Relaxed structures from a DFT study of an adatom of Sn on free-standing monolayer GaS

They can include metastable forms and reference structures, such as a clean host or a free molecule. Learned potentials proposed many of the starting structures, and made any amorphous part.

A slab (Ga72S72Sn, charge +2), relaxed in HSE06:
145
Lattice="21.5908 0 0 -10.7954 18.6982 0 0 0 21" pbc="T T F"
S 0.019 2.091 7.329
S 17.972 2.09 7.331
S -1.799 5.241 7.344
S -8.956 17.638 7.343
S 5.358 17.638 7.345
S 8.996 17.637 7.33
S 3.61 2.083 7.419
S 7.2 2.081 7.419
S 10.793 2.082 7.42
S 14.384 2.084 7.422
S 1.809 5.202 7.418
S 5.404 5.199 7.419
S 8.996 5.197 7.422
S 12.589 5.198 7.421
S 16.184 5.201 7.422
S -3.603 8.322 7.41
S 0.004 8.322 7.409
S 3.602 8.313 7.418
S 7.199 8.31 7.422
S 10.794 8.31 7.422
S 14.39 8.312 7.42
S -5.399 11.427 7.416
S -1.8 11.431 7.412
S 1.8 11.427 7.416
S 5.399 11.424 7.418
S 8.996 11.42 7.419
S 12.594 11.424 7.419
S -7.19 14.535 7.41
S -3.596 14.543 7.413
S -0.003 14.543 7.413
S 3.591 14.535 7.409
S 7.196 14.532 7.419
S 10.797 14.532 7.419
S -5.386 17.659 7.41
S -1.799 17.662 7.417
S 1.788 17.659 7.41
Ga -1.8 3.15 8.306
Ga -10.767 18.683 8.303
Ga 7.169 18.683 8.306
Ga 1.804 3.12 8.424
Ga 16.189 3.12 8.431
Ga 8.996 15.577 8.426
Ga 7.206 0.004 8.483
Ga 10.787 0.004 8.483
Ga 5.42 3.13 8.485
Ga 8.996 3.124 8.488
Ga 12.572 3.13 8.487
Ga 3.621 6.247 8.484
Ga 7.205 6.238 8.49
Ga 10.788 6.238 8.49
Ga 14.372 6.247 8.487
Ga -3.6 6.253 8.454
Ga 0.002 6.253 8.452
Ga 5.403 9.347 8.487
Ga 8.996 9.341 8.49
Ga 12.589 9.347 8.488
Ga -1.799 9.361 8.475
Ga 1.806 9.356 8.482
Ga 16.186 9.356 8.483
Ga 7.197 12.441 8.485
Ga 10.795 12.441 8.485
Ga -3.598 12.467 8.481
Ga -0.001 12.467 8.481
Ga 3.596 12.457 8.482
Ga 14.396 12.458 8.483
Ga -8.98 15.572 8.453
Ga -5.389 15.578 8.475
Ga -1.799 15.582 8.481
Ga 1.79 15.577 8.475
Ga 5.381 15.571 8.453
Ga -7.18 18.691 8.453
Ga 3.581 18.691 8.454
Ga -1.803 3.224 10.749
Ga -10.705 18.646 10.746
Ga 7.104 18.648 10.75
Ga 3.622 0 10.918
Ga 7.204 0.004 10.946
Ga 10.787 0.004 10.946
Ga 14.368 0.001 10.918
Ga 5.435 3.135 10.949
Ga 1.932 3.194 10.905
Ga 16.066 3.19 10.912
Ga -3.611 6.256 10.919
Ga 0.012 6.257 10.917
Ga 3.632 6.258 10.948
Ga -1.8 9.358 10.937
Ga 1.805 9.356 10.944
Ga 16.187 9.356 10.946
Ga 7.193 12.426 10.949
Ga 10.799 12.426 10.949
Ga -3.598 12.468 10.944
Ga -0.001 12.467 10.943
Ga 3.596 12.458 10.944
Ga 14.395 12.459 10.945
Ga 8.996 15.432 10.906
Ga -8.984 15.563 10.918
Ga -5.392 15.58 10.937
Ga -1.8 15.582 10.944
Ga 1.792 15.579 10.937
Ga 5.383 15.561 10.917
Ga 8.996 3.124 10.952
Ga 12.558 3.134 10.951
Ga 7.207 6.24 10.954
Ga 10.786 6.239 10.955
Ga 14.361 6.257 10.951
Ga 5.404 9.347 10.951
Ga 8.996 9.339 10.954
Ga 12.589 9.347 10.952
S -0.06 2.046 11.874
S 18.054 2.042 11.886
S 8.994 17.729 11.877
S 3.607 2.076 12.01
S 7.201 2.077 12.024
S 10.791 2.077 12.024
S 14.385 2.075 12.012
S -1.799 5.171 11.972
S 1.801 5.205 12.009
S 5.403 5.199 12.026
S 8.996 5.195 12.026
S 12.589 5.198 12.028
S 16.192 5.204 12.012
S -3.597 8.303 12.006
S -0.002 8.304 12.005
S 3.599 8.316 12.023
S 7.197 8.312 12.025
S 10.795 8.311 12.026
S 14.393 8.316 12.024
S -5.398 11.429 12.016
S -1.8 11.425 12.012
S 1.798 11.428 12.015
S 5.394 11.425 12.023
S 8.996 11.421 12.027
S 12.598 11.425 12.024
S -3.602 14.546 12.012
S 0.002 14.546 12.012
S 3.604 14.549 12.005
S 7.189 14.538 12.009
S 10.802 14.538 12.01
S -7.204 14.551 12.005
S -9.021 17.675 11.974
S -5.407 17.664 12.005
S -1.8 17.66 12.016
S 1.807 17.663 12.006
S 5.418 17.672 11.972
Sn 19.808 1.035 13.671

A slab (Ga72S72Sn, charge +1, net moment 1 μB), relaxed in HSE06:
145
Lattice="21.5908 0 0 -10.7954 18.6982 0 0 0 21" pbc="T T F"
S -8.966 17.642 7.146
S -0.002 2.097 7.171
S 3.598 2.085 7.206
S 7.194 2.08 7.204
S 10.788 2.078 7.201
S 14.379 2.078 7.191
S 17.975 2.088 7.172
S -1.801 5.206 7.194
S 1.802 5.192 7.226
S 5.397 5.197 7.214
S 8.992 5.197 7.207
S 12.587 5.198 7.2
S 16.186 5.206 7.191
S -3.598 8.314 7.203
S 0.004 8.309 7.212
S 3.6 8.308 7.219
S 7.195 8.312 7.215
S 10.791 8.313 7.207
S 14.39 8.316 7.201
S -5.395 11.425 7.201
S -1.794 11.424 7.206
S 1.804 11.424 7.215
S 5.4 11.426 7.22
S 8.993 11.426 7.215
S 12.591 11.428 7.205
S -7.188 14.534 7.19
S -3.591 14.539 7.199
S 0.005 14.54 7.206
S 3.601 14.54 7.213
S 7.2 14.542 7.227
S 10.789 14.539 7.207
S -5.385 17.656 7.19
S -1.796 17.658 7.201
S 1.796 17.657 7.204
S 5.386 17.655 7.195
S 8.978 17.651 7.172
Ga -10.777 18.688 8.133
Ga 17.974 0.012 8.22
Ga 16.168 3.131 8.244
Ga 19.772 3.126 8.22
Ga -8.984 15.57 8.239
Ga -7.18 18.693 8.239
Ga 7.205 0 8.264
Ga 10.793 0.002 8.268
Ga 14.381 0.005 8.263
Ga 1.797 3.112 8.256
Ga 5.407 3.122 8.273
Ga 8.995 3.12 8.27
Ga 12.582 3.122 8.263
Ga -0.003 6.238 8.273
Ga 3.608 6.237 8.285
Ga 7.2 6.235 8.279
Ga 10.791 6.235 8.271
Ga 14.383 6.24 8.263
Ga 17.982 6.241 8.262
Ga 1.802 9.35 8.282
Ga 5.4 9.348 8.284
Ga 8.996 9.345 8.279
Ga 12.591 9.348 8.27
Ga -1.799 9.351 8.273
Ga 16.19 9.35 8.268
Ga -7.193 12.458 8.265
Ga -3.595 12.462 8.268
Ga 0.002 12.464 8.275
Ga 3.599 12.463 8.282
Ga 7.198 12.455 8.286
Ga 10.795 12.454 8.274
Ga -5.388 15.576 8.257
Ga -1.795 15.58 8.268
Ga 1.798 15.581 8.273
Ga 5.391 15.582 8.274
Ga 8.999 15.586 8.257
Ga -10.718 18.653 10.573
Ga 7.208 -0.001 10.726
Ga 10.793 0.003 10.73
Ga 14.376 0.009 10.726
Ga 17.924 0.047 10.679
Ga 1.875 3.14 10.731
Ga 5.421 3.123 10.737
Ga 8.999 3.12 10.733
Ga 12.58 3.124 10.726
Ga 16.15 3.141 10.706
Ga 19.717 3.151 10.679
Ga -0.004 6.234 10.733
Ga 3.613 6.24 10.748
Ga 7.203 6.235 10.742
Ga 10.792 6.234 10.734
Ga 14.38 6.241 10.726
Ga 17.976 6.243 10.726
Ga -1.8 9.349 10.735
Ga 1.8 9.349 10.744
Ga 5.401 9.347 10.747
Ga 8.998 9.343 10.742
Ga 12.593 9.345 10.733
Ga 16.19 9.349 10.73
Ga 7.198 12.449 10.749
Ga 10.801 12.442 10.737
Ga -7.191 12.456 10.727
Ga -3.595 12.462 10.73
Ga 0.002 12.464 10.737
Ga 3.599 12.464 10.744
Ga 9.013 15.505 10.732
Ga -8.975 15.558 10.701
Ga -5.386 15.575 10.719
Ga -1.794 15.58 10.73
Ga 1.799 15.582 10.735
Ga 5.394 15.584 10.733
Ga -7.166 18.691 10.701
S -0.043 2.027 11.719
S 9.018 17.722 11.719
S 3.613 2.06 11.803
S 7.202 2.073 11.802
S 10.794 2.078 11.799
S 14.384 2.084 11.792
S 17.965 2.093 11.78
S -1.809 5.183 11.793
S 1.796 5.185 11.811
S 5.402 5.191 11.813
S 8.998 5.193 11.805
S 12.592 5.196 11.797
S 16.182 5.199 11.792
S -3.601 8.308 11.799
S -0.002 8.301 11.805
S 3.598 8.309 11.816
S 7.199 8.309 11.813
S 10.797 8.309 11.805
S 14.392 8.311 11.8
S -5.396 11.425 11.798
S -1.798 11.424 11.802
S 1.8 11.426 11.809
S 5.398 11.427 11.816
S 9.001 11.424 11.814
S 12.601 11.424 11.803
S -7.192 14.542 11.787
S -3.596 14.542 11.794
S 0.003 14.543 11.802
S 3.605 14.549 11.806
S 7.203 14.55 11.812
S 10.818 14.539 11.804
S -8.993 17.657 11.754
S -5.395 17.655 11.787
S -1.797 17.658 11.798
S 1.8 17.663 11.799
S 5.402 17.673 11.793
Sn 20.672 0.531 13.854

A slab (Ga72S72Sn, net moment 2 μB), relaxed in HSE06:
145
Lattice="21.5908 0 0 -10.7954 18.6982 0 0 0 21" pbc="T T F"
S 0 2.083 6.883
S 3.598 2.077 6.89
S 7.197 2.077 6.887
S 10.795 2.077 6.887
S 14.394 2.077 6.89
S 17.993 2.083 6.883
S -1.799 5.192 6.895
S 1.799 5.196 6.888
S 5.397 5.194 6.887
S 8.996 5.194 6.887
S 12.595 5.194 6.887
S 16.193 5.196 6.887
S -3.598 8.31 6.889
S -0.001 8.31 6.889
S 3.598 8.311 6.888
S 7.197 8.31 6.887
S 10.796 8.31 6.887
S 14.394 8.311 6.888
S -5.398 11.427 6.889
S -1.799 11.427 6.89
S 1.799 11.427 6.889
S 5.396 11.426 6.887
S 8.996 11.427 6.89
S 12.596 11.426 6.888
S -7.199 14.544 6.895
S -3.599 14.542 6.889
S 0 14.543 6.889
S 3.6 14.544 6.895
S 7.192 14.54 6.884
S 10.8 14.54 6.884
S -8.991 17.656 6.883
S -5.396 17.658 6.887
S -1.799 17.659 6.888
S 1.798 17.658 6.887
S 5.393 17.657 6.883
S 8.996 17.659 6.908
Ga 0.012 0.007 7.945
Ga 17.98 0.007 7.944
Ga 8.996 15.568 7.946
Ga 3.601 -0.001 7.954
Ga 7.197 0 7.953
Ga 10.795 0 7.953
Ga 14.391 -0.001 7.954
Ga -1.799 3.114 7.959
Ga 1.8 3.119 7.955
Ga 5.399 3.117 7.953
Ga 8.996 3.116 7.952
Ga 12.593 3.117 7.953
Ga 16.192 3.119 7.954
Ga -3.6 6.234 7.956
Ga 0.001 6.234 7.955
Ga 3.599 6.233 7.953
Ga 7.197 6.233 7.952
Ga 10.795 6.233 7.952
Ga 14.394 6.233 7.953
Ga -5.397 9.349 7.954
Ga -1.799 9.349 7.955
Ga 1.799 9.349 7.954
Ga 5.398 9.349 7.953
Ga 8.996 9.348 7.953
Ga 12.595 9.349 7.953
Ga -7.197 12.464 7.956
Ga -3.598 12.465 7.955
Ga 0 12.465 7.955
Ga 3.598 12.464 7.955
Ga 7.195 12.463 7.955
Ga 10.797 12.463 7.955
Ga -8.999 15.583 7.959
Ga -5.396 15.582 7.955
Ga -1.799 15.581 7.954
Ga 1.798 15.582 7.955
Ga 5.4 15.583 7.958
Ga 0.047 0.027 10.405
Ga 3.6 -0.001 10.416
Ga 7.197 0 10.414
Ga 10.795 0 10.414
Ga 14.392 -0.001 10.417
Ga 17.945 0.027 10.405
Ga 1.799 3.118 10.417
Ga 5.399 3.117 10.414
Ga 8.996 3.116 10.414
Ga 12.594 3.117 10.414
Ga 16.193 3.118 10.417
Ga 19.792 3.11 10.423
Ga -3.6 6.233 10.417
Ga 0.001 6.233 10.416
Ga 3.599 6.233 10.415
Ga 7.197 6.233 10.414
Ga 10.795 6.233 10.414
Ga 14.393 6.233 10.414
Ga -5.398 9.349 10.416
Ga -1.799 9.349 10.416
Ga 1.799 9.349 10.416
Ga 5.398 9.349 10.415
Ga 8.996 9.348 10.414
Ga 12.594 9.349 10.415
Ga -7.197 12.465 10.417
Ga -3.599 12.465 10.416
Ga 0 12.466 10.416
Ga 3.599 12.465 10.416
Ga 7.195 12.465 10.417
Ga 10.797 12.465 10.417
Ga 8.996 15.528 10.406
Ga -5.397 15.583 10.416
Ga -1.799 15.582 10.416
Ga 1.799 15.582 10.416
Ga 5.403 15.585 10.422
Ga 12.589 15.585 10.423
S 8.996 17.66 11.427
S 0.003 2.081 11.496
S 3.6 2.078 11.478
S 7.198 2.078 11.479
S 10.795 2.078 11.479
S 14.392 2.078 11.478
S 17.988 2.081 11.496
S -1.799 5.192 11.479
S 1.8 5.195 11.481
S 5.398 5.194 11.479
S 8.996 5.194 11.478
S 12.594 5.194 11.479
S 16.192 5.195 11.481
S -3.598 8.31 11.481
S 0 8.31 11.481
S 3.599 8.31 11.479
S 7.197 8.31 11.479
S 10.795 8.31 11.479
S 14.394 8.31 11.48
S -5.398 11.427 11.481
S -1.799 11.427 11.481
S 1.799 11.427 11.481
S 5.397 11.425 11.482
S 8.996 11.425 11.478
S 12.595 11.425 11.482
S -7.198 14.544 11.48
S -3.599 14.543 11.481
S 0 14.543 11.481
S 3.6 14.544 11.479
S 7.195 14.538 11.496
S 10.797 14.538 11.497
S -8.991 17.661 11.496
S -5.396 17.66 11.481
S -1.799 17.66 11.479
S 1.798 17.66 11.481
S 5.393 17.661 11.496
Sn 8.996 17.659 14.117

A slab (Ga72S72Sn), relaxed in HSE06:
145
Lattice="21.5908 0 0 -10.7954 18.6982 0 0 0 21" pbc="T T F"
S 3.704 2.041 7.21
S 1.808 5.282 7.199
S 0.058 2.136 7.349
S 7.261 2.07 7.302
S 10.831 2.078 7.329
S 5.419 5.212 7.311
S 9.02 5.214 7.331
S 3.61 8.33 7.347
S 7.212 8.339 7.35
S -1.778 17.642 7.341
S 5.366 17.636 7.305
S 14.418 2.081 7.365
S 12.608 5.212 7.367
S 16.193 5.203 7.394
S -3.608 8.303 7.4
S -0.013 8.309 7.368
S 10.805 8.341 7.376
S 14.39 8.33 7.398
S -5.414 11.44 7.404
S -1.81 11.413 7.384
S 1.794 11.42 7.363
S 5.405 11.437 7.374
S 9.006 11.462 7.404
S 12.587 11.462 7.412
S -3.603 14.532 7.377
S -0.003 14.525 7.362
S 3.597 14.53 7.373
S -7.219 14.577 7.421
S 7.207 14.561 7.405
S 10.789 14.586 7.442
S -5.373 17.648 7.354
S 1.803 17.648 7.351
S 18.052 2.118 7.481
S -1.805 5.153 7.471
S -9.009 17.722 7.451
S 9.047 17.689 7.47
Ga 5.438 3.108 8.34
Ga 1.975 3.213 8.286
Ga 7.159 18.675 8.348
Ga 3.646 0.042 8.426
Ga 7.222 0.004 8.395
Ga 10.801 0.002 8.403
Ga 9.027 3.127 8.384
Ga 12.603 3.126 8.413
Ga 16.195 3.13 8.444
Ga 0.045 6.22 8.413
Ga 3.587 6.224 8.368
Ga 7.207 6.247 8.39
Ga 10.798 6.254 8.421
Ga 1.8 9.338 8.422
Ga 5.402 9.35 8.425
Ga 8.998 9.369 8.441
Ga -0.003 12.45 8.435
Ga 3.592 12.449 8.435
Ga -1.798 15.574 8.425
Ga 1.79 15.569 8.422
Ga 5.387 15.582 8.433
Ga 3.597 18.69 8.408
Ga 14.391 6.25 8.452
Ga 17.986 6.234 8.477
Ga -1.799 9.338 8.454
Ga -5.4 9.362 8.465
Ga 12.591 9.378 8.46
Ga -7.204 12.499 8.477
Ga -3.599 12.464 8.455
Ga 7.19 12.474 8.459
Ga 10.795 12.503 8.487
Ga -9.003 15.65 8.496
Ga -5.388 15.595 8.451
Ga 8.987 15.605 8.508
Ga 0.024 0.126 8.585
Ga -1.656 3.084 8.554
Ga 1.933 2.922 10.709
Ga 5.477 3.118 10.802
Ga 9.023 3.128 10.844
Ga 3.548 6.135 10.835
Ga 7.199 6.244 10.85
Ga 7.062 18.588 10.763
Ga 3.719 0.033 10.903
Ga 7.244 0.007 10.859
Ga 10.792 0 10.864
Ga 0.56 0.794 10.915
Ga 12.556 3.128 10.875
Ga 16.028 3.164 10.901
Ga 0.036 6.159 10.879
Ga 17.968 6.232 10.93
Ga 10.784 6.254 10.883
Ga 14.369 6.259 10.916
Ga -1.793 9.315 10.915
Ga 1.796 9.306 10.884
Ga 5.376 9.305 10.886
Ga -5.404 9.367 10.927
Ga 8.989 9.362 10.903
Ga 12.584 9.38 10.922
Ga -0.005 12.437 10.898
Ga 3.578 12.426 10.896
Ga 7.162 12.431 10.921
Ga -7.209 12.515 10.939
Ga -3.594 12.457 10.916
Ga 5.355 15.549 10.904
Ga -5.383 15.592 10.912
Ga -1.799 15.57 10.888
Ga 1.776 15.559 10.883
Ga 3.553 18.683 10.875
Ga 10.791 12.506 10.951
Ga 8.926 15.515 10.977
Ga -9.025 15.711 10.951
Ga -1.74 3.059 11.066
S 8.915 17.696 11.813
S 17.858 2.01 11.866
S 3.762 2.11 11.928
S 7.262 2.086 11.912
S 10.791 2.076 11.94
S 1.783 5.012 11.883
S 5.409 5.186 11.883
S 8.993 5.199 11.926
S 3.58 8.233 11.923
S 1.776 17.644 11.943
S -1.775 17.653 11.942
S 14.317 2.059 11.974
S -1.816 5.202 11.982
S 12.572 5.199 11.957
S 16.155 5.198 12.007
S 0.011 8.249 11.952
S -3.611 8.309 11.993
S 7.194 8.303 11.95
S 10.787 8.322 11.97
S 14.38 8.328 11.988
S -5.406 11.447 11.989
S -1.796 11.399 11.974
S 1.787 11.386 11.961
S 5.365 11.379 11.969
S 8.984 11.436 11.987
S 12.589 11.454 12.004
S -3.586 14.535 11.973
S -0.007 14.521 11.958
S 3.563 14.512 11.958
S 7.121 14.495 12.017
S -7.212 14.606 11.985
S 10.784 14.596 12.028
S 5.325 17.636 11.975
S -5.309 17.661 11.969
S -8.928 17.81 11.978
S -0.531 1.915 12.708
Sn 19.17 0.583 13.801

A slab (Ga72S72Sn, charge -1, net moment 1 μB), relaxed in r2SCAN+rVV10:
145
Lattice="21.4627 0 0 -10.7314 18.5873 0 0 0 21" pbc="T T F"
S 3.67 2.026 7.049
S 1.785 5.259 7.026
S 7.213 2.058 7.133
S 5.378 5.18 7.147
S 0.038 2.134 7.242
S 10.763 2.064 7.152
S 14.329 2.062 7.183
S 8.962 5.184 7.155
S 12.532 5.183 7.184
S 16.101 5.186 7.201
S -3.584 8.257 7.232
S -0.018 8.255 7.211
S 3.585 8.282 7.182
S 7.165 8.292 7.18
S 10.738 8.297 7.198
S 14.304 8.29 7.217
S -1.798 11.348 7.219
S -5.38 11.379 7.232
S 1.784 11.353 7.201
S 5.371 11.372 7.211
S 8.95 11.401 7.238
S 12.512 11.402 7.238
S -3.581 14.45 7.212
S 0.001 14.441 7.2
S 3.582 14.452 7.221
S 7.158 14.48 7.239
S -5.346 17.546 7.189
S -1.768 17.538 7.174
S 1.798 17.543 7.188
S 5.36 17.548 7.195
S 17.938 2.097 7.319
S -1.8 5.104 7.335
S -7.179 14.499 7.258
S 10.725 14.509 7.265
S -8.969 17.626 7.303
S 8.965 17.603 7.372
Ga 1.955 3.208 8.147
Ga 7.176 0.004 8.236
Ga 10.742 0.004 8.242
Ga 5.394 3.085 8.184
Ga 8.974 3.107 8.217
Ga 12.537 3.104 8.24
Ga 3.55 6.183 8.212
Ga 7.16 6.209 8.226
Ga 10.737 6.217 8.248
Ga 3.613 0.043 8.28
Ga 14.314 -0.001 8.269
Ga 17.838 0.015 8.33
Ga 16.095 3.123 8.282
Ga 0.035 6.171 8.269
Ga 14.314 6.213 8.275
Ga 17.877 6.193 8.326
Ga -5.366 9.308 8.3
Ga -1.791 9.282 8.3
Ga 1.785 9.28 8.268
Ga 5.365 9.297 8.268
Ga 8.943 9.319 8.277
Ga 12.517 9.327 8.291
Ga -7.162 12.43 8.316
Ga -3.577 12.393 8.296
Ga -0.002 12.379 8.281
Ga 3.571 12.382 8.283
Ga 7.145 12.413 8.304
Ga 10.732 12.444 8.325
Ga -5.358 15.507 8.295
Ga -1.785 15.484 8.269
Ga 1.785 15.484 8.274
Ga 5.364 15.502 8.303
Ga -8.96 15.566 8.347
Ga 8.931 15.51 8.365
Ga 0.011 0.129 8.486
Ga -1.689 3.046 8.482
Ga 1.926 2.898 10.541
Ga 5.443 3.095 10.621
Ga 3.69 0.029 10.732
Ga 7.202 0.008 10.675
Ga 10.736 0.003 10.679
Ga 8.979 3.109 10.652
Ga 12.508 3.106 10.675
Ga 16.021 3.123 10.705
Ga 0.021 6.097 10.711
Ga 3.511 6.09 10.655
Ga 7.156 6.207 10.66
Ga 10.727 6.216 10.685
Ga 14.299 6.215 10.713
Ga 1.779 9.247 10.705
Ga 5.34 9.25 10.703
Ga -5.37 9.312 10.738
Ga -1.784 9.255 10.736
Ga 8.938 9.311 10.713
Ga 12.513 9.326 10.727
Ga -3.571 12.383 10.732
Ga -0.004 12.365 10.719
Ga 3.557 12.358 10.719
Ga 7.119 12.372 10.742
Ga -5.35 15.502 10.731
Ga -1.785 15.48 10.707
Ga 1.773 15.474 10.71
Ga 5.338 15.481 10.747
Ga 3.549 18.58 10.712
Ga 7.037 18.575 10.745
Ga 0.565 0.81 10.777
Ga 17.863 6.186 10.756
Ga -7.165 12.444 10.752
Ga 10.732 12.445 10.764
Ga 8.888 15.436 10.799
Ga -8.979 15.627 10.781
Ga 19.656 2.973 10.984
S 8.885 17.557 11.634
S 7.229 2.076 11.731
S 1.771 4.977 11.727
S 5.377 5.157 11.7
S 8.943 5.171 11.738
S 3.557 8.182 11.749
S 17.7 2.048 11.839
S 3.754 2.095 11.769
S 10.737 2.07 11.751
S 14.249 2.065 11.777
S -1.812 5.168 11.823
S 12.502 5.171 11.76
S 16.054 5.175 11.816
S 0.008 8.195 11.778
S -3.593 8.268 11.817
S 7.154 8.255 11.769
S 10.725 8.273 11.781
S 14.293 8.28 11.797
S -1.785 11.333 11.8
S 1.776 11.316 11.789
S 5.334 11.309 11.795
S -5.374 11.381 11.81
S 8.935 11.37 11.803
S 12.516 11.384 11.82
S -3.562 14.448 11.797
S -0.007 14.436 11.786
S 3.544 14.425 11.791
S -7.166 14.518 11.809
S 1.762 17.544 11.774
S 5.277 17.527 11.845
S -5.268 17.556 11.797
S -1.76 17.551 11.763
S -8.863 17.696 11.829
S 7.088 14.407 11.853
S 10.73 14.5 11.866
S -0.486 1.862 12.564
Sn 19.746 0.075 13.974

A slab (Ga72S72Sn, charge -1, net moment 3 μB), relaxed in r2SCAN+rVV10:
145
Lattice="21.4627 0 0 -10.7314 18.5873 0 0 0 21" pbc="T T F"
S 0 2.07 6.913
S 3.582 2.061 6.924
S 7.159 2.061 6.925
S 10.739 2.061 6.925
S 14.315 2.062 6.925
S 17.898 2.07 6.913
S -1.783 5.158 6.935
S 1.794 5.16 6.929
S 5.37 5.159 6.925
S 8.949 5.16 6.927
S 12.527 5.159 6.925
S 16.104 5.16 6.929
S -3.572 8.258 6.926
S 0.006 8.258 6.926
S 3.581 8.259 6.926
S 7.16 8.259 6.925
S 10.737 8.259 6.925
S 14.317 8.259 6.926
S -5.359 11.355 6.926
S -1.782 11.355 6.936
S 1.794 11.355 6.926
S 5.371 11.356 6.929
S 8.949 11.357 6.924
S 12.526 11.356 6.928
S -7.15 14.454 6.935
S -3.57 14.454 6.926
S 0.005 14.454 6.926
S 3.584 14.454 6.935
S 7.15 14.455 6.912
S 10.747 14.455 6.912
S -8.933 17.542 6.912
S -1.783 17.549 6.926
S 5.368 17.542 6.913
S -5.36 17.551 6.928
S 1.795 17.551 6.929
S 8.949 17.551 6.949
Ga 0.028 0.009 7.994
Ga 17.869 0.01 7.994
Ga -1.783 3.088 8.005
Ga 1.789 3.082 8.004
Ga 5.369 3.093 7.999
Ga 8.949 3.09 8
Ga 12.528 3.093 7.999
Ga 16.109 3.082 8.004
Ga -3.57 6.195 8.005
Ga 0.004 6.195 8.005
Ga 3.582 6.194 8.001
Ga 7.156 6.195 8
Ga 10.741 6.195 8
Ga 14.315 6.194 8.002
Ga -5.359 9.291 8.001
Ga -1.783 9.284 8.004
Ga 1.794 9.291 8.001
Ga 5.37 9.29 8.001
Ga 8.949 9.293 7.998
Ga 12.528 9.29 8.001
Ga -7.146 12.388 8.005
Ga -3.577 12.391 8.004
Ga 0.012 12.392 8.004
Ga 3.581 12.389 8.005
Ga 7.168 12.4 8.003
Ga 10.729 12.4 8.003
Ga -8.942 15.489 8.005
Ga -5.359 15.484 8.005
Ga -1.783 15.485 8.001
Ga 1.793 15.484 8.005
Ga 5.377 15.489 8.005
Ga 8.949 15.46 7.994
Ga -7.162 18.585 8.003
Ga -3.57 18.582 8.001
Ga 0.005 18.582 8.002
Ga 3.597 18.585 8.004
Ga 0.066 0.032 10.419
Ga 17.831 0.032 10.419
Ga 1.787 3.08 10.436
Ga 5.369 3.093 10.437
Ga 8.948 3.09 10.435
Ga 12.528 3.093 10.437
Ga 16.11 3.08 10.437
Ga 19.68 3.083 10.449
Ga -3.57 6.193 10.439
Ga 0.004 6.193 10.439
Ga 3.582 6.194 10.436
Ga 7.156 6.195 10.435
Ga 10.741 6.195 10.435
Ga 14.315 6.194 10.437
Ga -5.359 9.291 10.441
Ga -1.783 9.284 10.439
Ga 1.794 9.291 10.44
Ga 5.37 9.291 10.436
Ga 8.949 9.294 10.437
Ga 12.527 9.291 10.436
Ga -7.147 12.39 10.439
Ga -3.577 12.392 10.439
Ga 0.012 12.392 10.439
Ga 3.582 12.389 10.439
Ga 7.17 12.402 10.436
Ga 10.728 12.402 10.436
Ga 8.949 15.416 10.419
Ga -5.36 15.484 10.439
Ga -1.783 15.486 10.44
Ga 1.795 15.485 10.439
Ga 5.382 15.492 10.449
Ga 12.516 15.492 10.449
Ga -7.165 18.585 10.436
Ga -3.571 18.582 10.436
Ga 0.005 18.582 10.437
Ga 3.599 18.585 10.436
S 0.006 2.065 11.535
S 3.584 2.062 11.512
S 7.159 2.062 11.51
S 10.738 2.062 11.51
S 14.313 2.062 11.512
S 17.892 2.065 11.535
S -1.783 5.158 11.511
S 1.795 5.158 11.51
S 5.371 5.159 11.51
S 8.949 5.16 11.507
S 12.526 5.159 11.51
S 16.102 5.158 11.51
S -3.572 8.258 11.515
S 0.007 8.258 11.515
S 3.583 8.258 11.512
S 7.161 8.258 11.51
S 10.737 8.258 11.51
S 14.315 8.258 11.512
S -5.36 11.355 11.515
S -1.783 11.356 11.507
S 1.795 11.355 11.515
S 5.373 11.356 11.51
S 8.949 11.355 11.512
S 12.524 11.356 11.51
S -7.15 14.454 11.51
S -3.571 14.454 11.515
S 0.006 14.454 11.515
S 3.585 14.455 11.51
S 7.158 14.452 11.535
S 10.74 14.452 11.535
S -8.935 17.55 11.535
S 5.369 17.55 11.535
S -5.361 17.553 11.51
S -1.783 17.551 11.512
S 1.795 17.553 11.51
S 8.949 17.551 11.457
Sn 8.967 17.539 14.088
